Relaxed point defects in Ba3HgTe2Po2Na2 (R-3m)

Each is one defect in a periodic cell, named by the atoms that it adds and removes. Nearby atoms may have rearranged, and its site needn't be the most stable one. Unless it was free, the lattice is the bulk crystal's, which may come from another functional.

One Po vacancy (Ba18Hg6Na12Po11Te12), relaxed in r2SCAN+rVV10:
59
Lattice="5.1237 8.8746 0 17.933 4.4373 0 7.6856 7.3955 -16.523" pbc="T T T"
Ba 7.688 7.395 -16.501
Ba 10.257 11.828 -16.513
Ba 15.367 11.831 -16.516
Ba 20.496 11.84 -16.521
Ba 17.933 16.274 -16.516
Ba 23.049 16.265 -16.519
Te 15.371 8.874 -14.556
Te 17.93 13.315 -14.552
Te 10.232 8.867 -14.508
Te 12.808 13.326 -14.509
Te 23.071 13.304 -14.51
Te 25.626 17.746 -14.55
Ba 12.816 10.35 -12.584
Ba 23.008 10.329 -12.593
Ba 17.926 10.354 -12.59
Ba 15.423 14.758 -12.601
Ba 20.496 14.794 -12.589
Ba 25.614 14.847 -12.591
Po 12.802 7.392 -10.589
Po 10.247 11.835 -10.592
Po 15.372 11.84 -10.582
Po 20.497 11.832 -10.586
Po 23.057 16.269 -10.58
Na 10.145 8.81 -9.453
Na 23.167 13.244 -9.46
Na 15.361 8.875 -9.352
Na 12.814 13.44 -9.45
Na 20.499 8.876 -9.323
Na 17.932 13.316 -9.34
Hg 5.213 5.965 -8.39
Hg 10.167 5.968 -8.375
Hg 7.689 10.253 -8.404
Hg 12.767 10.378 -8.299
Hg 20.532 14.766 -8.269
Hg 17.93 10.355 -8.223
Na 7.691 7.397 -7.14
Na 12.795 7.385 -7.147
Na 17.965 7.375 -7.13
Na 20.53 11.809 -7.126
Na 10.207 11.854 -7.149
Na 15.352 11.865 -7.137
Po 7.668 4.449 -5.953
Po 10.239 8.88 -5.955
Po 23.072 13.304 -5.952
Po 15.375 8.877 -5.939
Po 20.484 8.873 -5.908
Po 17.946 13.302 -5.925
Ba 5.121 5.919 -3.913
Ba 10.244 5.917 -3.927
Ba 15.381 5.914 -3.918
Ba 7.687 10.349 -3.914
Ba 12.805 10.357 -3.927
Ba 17.933 10.352 -3.899
Te 12.81 7.397 -1.951
Te 5.125 2.957 -1.942
Te 7.685 7.395 -1.938
Te 17.934 7.39 -1.927
Te 15.366 11.835 -1.94
Te 20.5 11.835 -1.927
